Relaxed structures: R-3m RbHoSe2(10-14) on R-3m Th3N4(0001)

4 cells of RbHoSe2(10-14) on 12 of Th3N4(0001), with [12-3-1] along [41-50]; the film is strained by +1.8% and −1.0% in the plane and +0.1% along its normal. The learned potential PET-MAD placed the film on the substrate, for up to three pairs of terminations. DFT then relaxed up to 6 Å on each side of the interface, with the rest of the substrate held and the rest of the film rigid, and the same atoms of each slab alone.

The interface (24 Ho, 96 N, 24 Rb, 48 Se and 72 Th atoms), relaxed in r2SCAN+rVV10:
264
Lattice="-1.936 10.0598 0 -15.488 0 0 0 0 48" pbc="T T F"
N -13.569 1.102 6.624
N -9.697 1.102 6.624
N -5.825 1.102 6.624
N -1.953 1.102 6.624
N -15.505 4.456 6.624
N -11.633 4.456 6.624
N -7.761 4.456 6.624
N -3.889 4.456 6.624
N -13.569 7.809 6.624
N -9.697 7.809 6.624
N -5.825 7.809 6.624
N -1.953 7.809 6.624
Th -15.505 2.219 7.195
Th -11.633 2.219 7.195
Th -7.761 2.219 7.195
Th -3.889 2.219 7.195
Th -13.569 5.572 7.195
Th -9.697 5.572 7.195
Th -5.825 5.572 7.195
Th -1.953 5.572 7.195
Th -15.505 8.925 7.195
Th -11.633 8.925 7.195
Th -7.761 8.925 7.195
Th -3.889 8.925 7.195
N -13.547 3.352 9.018
N -9.675 3.352 9.018
N -5.803 3.352 9.018
N -1.931 3.352 9.018
N -15.483 6.705 9.018
N -11.611 6.705 9.018
N -7.739 6.705 9.018
N -3.867 6.705 9.018
N -17.419 10.058 9.018
N -13.547 10.058 9.018
N -9.675 10.058 9.018
N -5.803 10.058 9.018
Th -13.566 1.105 10.227
Th -9.694 1.105 10.227
Th -5.822 1.105 10.227
Th -1.95 1.105 10.227
Th -15.502 4.458 10.227
Th -11.63 4.458 10.227
Th -7.759 4.458 10.227
Th -3.886 4.458 10.227
Th -13.566 7.812 10.227
Th -9.694 7.812 10.227
Th -5.822 7.812 10.227
Th -1.95 7.812 10.227
N -15.488 2.235 11.411
N -11.616 2.235 11.411
N -7.744 2.235 11.411
N -3.872 2.235 11.411
N -13.552 5.589 11.411
N -9.68 5.589 11.411
N -5.808 5.589 11.411
N -1.936 5.589 11.411
N -15.488 8.942 11.411
N -11.616 8.942 11.411
N -7.744 8.942 11.411
N -3.872 8.942 11.411
Th -11.616 0 13.255
Th -7.744 0 13.255
Th -3.872 0 13.255
Th 0 0 13.255
Th -13.552 3.353 13.255
Th -9.68 3.353 13.255
Th -5.808 3.353 13.255
Th -1.936 3.353 13.255
Th -15.488 6.706 13.255
Th -11.616 6.706 13.255
Th -7.744 6.706 13.255
Th -3.872 6.706 13.255
N -13.552 1.118 13.83
N -9.68 1.118 13.83
N -5.808 1.118 13.83
N -1.936 1.118 13.83
N -15.488 4.471 13.83
N -11.616 4.471 13.83
N -7.744 4.471 13.83
N -3.872 4.471 13.83
N -13.552 7.824 13.83
N -9.68 7.824 13.83
N -5.808 7.824 13.83
N -1.936 7.824 13.83
N -11.616 0 15.706
N -7.744 0 15.706
N -3.872 0 15.706
N 0 0 15.706
N -13.552 3.353 15.706
N -9.68 3.353 15.706
N -5.808 3.353 15.706
N -1.936 3.353 15.706
N -15.488 6.706 15.706
N -11.616 6.706 15.706
N -7.744 6.706 15.706
N -3.872 6.706 15.706
Th -13.552 1.118 16.282
Th -9.68 1.118 16.282
Th -5.808 1.118 16.282
Th -1.936 1.118 16.282
Th -15.488 4.471 16.282
Th -11.616 4.471 16.282
Th -7.744 4.471 16.282
Th -3.872 4.471 16.282
Th -13.552 7.824 16.282
Th -9.68 7.824 16.282
Th -5.808 7.824 16.282
Th -1.936 7.824 16.282
N -15.488 2.235 18.126
N -11.616 2.235 18.126
N -7.744 2.235 18.126
N -3.872 2.235 18.126
N -13.552 5.589 18.126
N -9.68 5.589 18.126
N -5.808 5.589 18.126
N -1.936 5.589 18.126
N -15.488 8.942 18.126
N -11.616 8.942 18.126
N -7.744 8.942 18.126
N -3.872 8.942 18.126
Th -1.894 3.316 19.223
Th -15.438 0.035 19.299
Th -7.733 0.092 19.303
Th -13.578 3.342 19.338
Th -5.734 3.254 19.323
Th -9.723 3.398 19.339
Th -3.918 6.631 19.262
Th -7.773 6.739 19.26
Th -5.861 9.982 19.314
Th -11.697 6.722 19.372
Th -15.427 6.775 19.35
Th -13.611 10.053 19.448
N -5.83 1.062 20.285
N -13.533 7.796 20.318
N -3.78 4.16 20.354
N -6.005 7.787 20.357
N -13.696 1.222 20.518
N -1.72 1.201 20.575
N -9.605 1.355 20.624
N -11.746 4.375 20.633
N -15.452 4.428 20.681
N -9.597 7.929 20.705
N -1.584 8.07 20.682
N -7.941 4.703 20.815
N -3.821 6.58 21.607
Th -3.764 2.268 22.05
Th -3.902 8.836 22.087
N -3.841 0.01 22.198
Th -1.819 5.543 22.171
Th -5.802 5.561 22.161
Th -11.529 9.084 22.245
Th -7.75 9.064 22.268
N -13.604 10.001 22.29
Th -15.598 2.141 22.433
Th -11.548 2.246 22.377
N -5.755 3.283 22.427
Th -7.854 2.506 22.532
Th -9.571 5.906 22.476
Th -15.602 8.884 22.514
Th -13.445 5.401 22.567
N -11.698 6.841 22.727
N -7.708 0.223 22.882
N -1.975 3.428 22.922
N -15.328 6.597 22.938
N -9.863 3.797 23.235
N -7.37 6.921 23.193
N -2.293 9.968 23.235
N -13.533 2.876 23.318
Se -3.797 6.743 24.737
Se -10.613 1.362 25.264
Se -7.121 3.956 25.309
Ho -6.77 6.904 25.37
Ho -2.888 9.591 25.418
Ho -13.392 2.094 25.517
Ho -9.936 4.068 25.52
Rb -3.86 3.169 25.55
Rb -12.615 8.052 25.635
Se -15.645 9.201 25.555
Se -5.996 9.706 25.591
Rb -7.344 0.433 25.75
Rb -16.046 5.728 25.704
Se -9.545 7.002 25.691
Se -0.673 2.282 25.794
Se -12.754 4.83 25.792
Se -6.529 6.809 28.307
Se -3.119 9.344 28.341
Se -13.294 1.87 28.422
Se -9.918 4.242 28.433
Rb -3.325 5.897 28.524
Ho -5.947 9.618 28.549
Rb -10.112 0.814 28.611
Ho -0.625 2.104 28.647
Rb -6.698 3.335 28.622
Ho -9.349 7.049 28.619
Ho -12.738 4.632 28.653
Rb -15.387 8.452 28.724
Se -3.475 2.403 28.824
Se -15.591 4.951 28.873
Se -12.168 7.45 28.867
Se -8.79 9.892 28.867
Se -0.59 2.027 31.48
Se -12.69 4.542 31.48
Se -9.302 7.057 31.48
Se -5.914 9.572 31.48
Rb -12.87 1.086 31.7
Ho -3.428 2.347 31.699
Rb -9.482 3.601 31.7
Ho -15.528 4.862 31.699
Rb -6.093 6.116 31.7
Ho -12.14 7.376 31.699
Rb -2.705 8.631 31.7
Ho -8.752 9.891 31.699
Se -9.659 0.149 31.919
Se -6.271 2.664 31.919
Se -2.883 5.179 31.919
Se -14.983 7.693 31.919
Se -3.368 2.306 34.569
Se -15.468 4.821 34.569
Se -12.08 7.336 34.569
Se -8.692 9.851 34.569
Ho -9.595 0.111 34.788
Rb -15.648 1.365 34.789
Ho -6.207 2.626 34.788
Rb -12.26 3.88 34.789
Ho -2.819 5.141 34.788
Rb -8.872 6.395 34.789
Ho -14.919 7.655 34.788
Rb -5.484 8.91 34.789
Se -12.437 0.428 35.007
Se -9.049 2.943 35.007
Se -5.661 5.458 35.007
Se -2.273 7.973 35.007
Se -9.562 0.059 37.704
Se -6.174 2.574 37.704
Se -2.786 5.089 37.704
Se -14.886 7.604 37.704
Ho -12.38 0.354 37.916
Rb -2.991 1.678 37.934
Ho -8.992 2.869 37.916
Rb -15.091 4.193 37.934
Ho -5.604 5.384 37.916
Rb -11.703 6.708 37.934
Ho -2.216 7.899 37.916
Rb -8.315 9.223 37.934
Se -15.251 0.715 38.005
Se -11.863 3.229 38.005
Se -8.475 5.745 38.005
Se -5.087 8.259 38.005
Se -12.421 0.419 40.796
Ho -15.281 0.78 40.76
Se -9.033 2.934 40.796
Ho -11.893 3.295 40.76
Se -5.644 5.449 40.796
Ho -8.505 5.809 40.76
Se -2.256 7.964 40.796
Ho -5.117 8.324 40.76
Se -2.551 0.974 41.248
Se -14.651 3.489 41.248
Se -11.263 6.004 41.248
Se -7.875 8.519 41.248
Rb -5.806 1.978 41.254
Rb -2.418 4.492 41.254
Rb -14.518 7.007 41.254
Rb -11.13 9.522 41.254

The strained slab of R-3m RbHoSe2(10-14) alone (24 Ho, 24 Rb and 48 Se atoms), relaxed in r2SCAN+rVV10:
96
Lattice="-1.936 10.0598 0 -15.488 0 0 0 0 30.24" pbc="T T F"
Rb -7.232 0.384 7.14
Rb -3.845 2.901 7.131
Rb -15.944 5.416 7.137
Rb -12.559 7.929 7.142
Se -10.498 1.408 7.172
Se -7.109 3.923 7.172
Se -3.721 6.437 7.173
Se -15.822 8.953 7.173
Se -0.614 1.938 7.621
Se -12.714 4.453 7.622
Se -9.325 6.968 7.622
Se -5.937 9.482 7.621
Ho -13.248 1.593 7.669
Ho -9.86 4.108 7.668
Ho -6.471 6.623 7.669
Ho -3.083 9.138 7.669
Se -13.281 1.655 10.39
Se -9.893 4.17 10.39
Se -6.505 6.685 10.39
Se -3.117 9.2 10.39
Rb -10.046 0.68 10.468
Ho -0.652 2.003 10.487
Rb -6.66 3.195 10.468
Ho -12.752 4.518 10.487
Rb -3.272 5.708 10.47
Ho -9.364 7.033 10.487
Rb -15.37 8.226 10.469
Ho -5.975 9.548 10.488
Se -3.466 2.287 10.689
Se -15.566 4.802 10.689
Se -12.178 7.317 10.689
Se -8.79 9.832 10.689
Se -0.59 1.923 13.365
Se -12.69 4.438 13.365
Se -9.302 6.953 13.365
Se -5.914 9.468 13.365
Rb -12.87 0.983 13.585
Ho -3.428 2.243 13.584
Rb -9.482 3.497 13.585
Ho -15.528 4.758 13.584
Rb -6.093 6.012 13.585
Ho -12.14 7.273 13.584
Rb -2.705 8.527 13.585
Ho -8.752 9.787 13.584
Se -9.659 0.045 13.804
Se -6.271 2.56 13.804
Se -2.883 5.075 13.804
Se -14.983 7.59 13.804
Se -3.368 2.202 16.454
Se -15.468 4.717 16.454
Se -12.08 7.232 16.454
Se -8.692 9.747 16.454
Ho -9.595 0.007 16.673
Rb -15.648 1.262 16.674
Ho -6.207 2.522 16.673
Rb -12.26 3.776 16.674
Ho -2.819 5.037 16.673
Rb -8.872 6.291 16.674
Ho -14.919 7.551 16.673
Rb -5.484 8.806 16.674
Se -12.437 0.324 16.893
Se -9.049 2.839 16.893
Se -5.661 5.354 16.893
Se -2.273 7.869 16.893
Se -6.174 2.47 19.59
Se -2.786 4.985 19.59
Se -14.886 7.5 19.59
Se -11.498 10.015 19.59
Ho -12.38 0.25 19.801
Rb -2.991 1.574 19.82
Ho -8.992 2.765 19.801
Rb -15.091 4.089 19.82
Ho -5.604 5.28 19.801
Rb -11.703 6.604 19.82
Ho -2.216 7.795 19.801
Rb -8.315 9.119 19.82
Se -15.251 0.611 19.89
Se -11.863 3.126 19.89
Se -8.475 5.641 19.89
Se -5.087 8.155 19.89
Ho -15.281 0.676 22.646
Ho -11.893 3.191 22.646
Ho -8.505 5.705 22.646
Ho -5.117 8.22 22.646
Se -12.421 0.315 22.681
Se -9.033 2.83 22.681
Se -5.644 5.345 22.681
Se -2.256 7.86 22.681
Se -2.551 0.87 23.133
Rb -5.806 1.874 23.139
Se -14.651 3.385 23.133
Rb -2.418 4.389 23.139
Se -11.263 5.9 23.133
Rb -14.518 6.903 23.139
Se -7.875 8.415 23.133
Rb -11.13 9.418 23.139
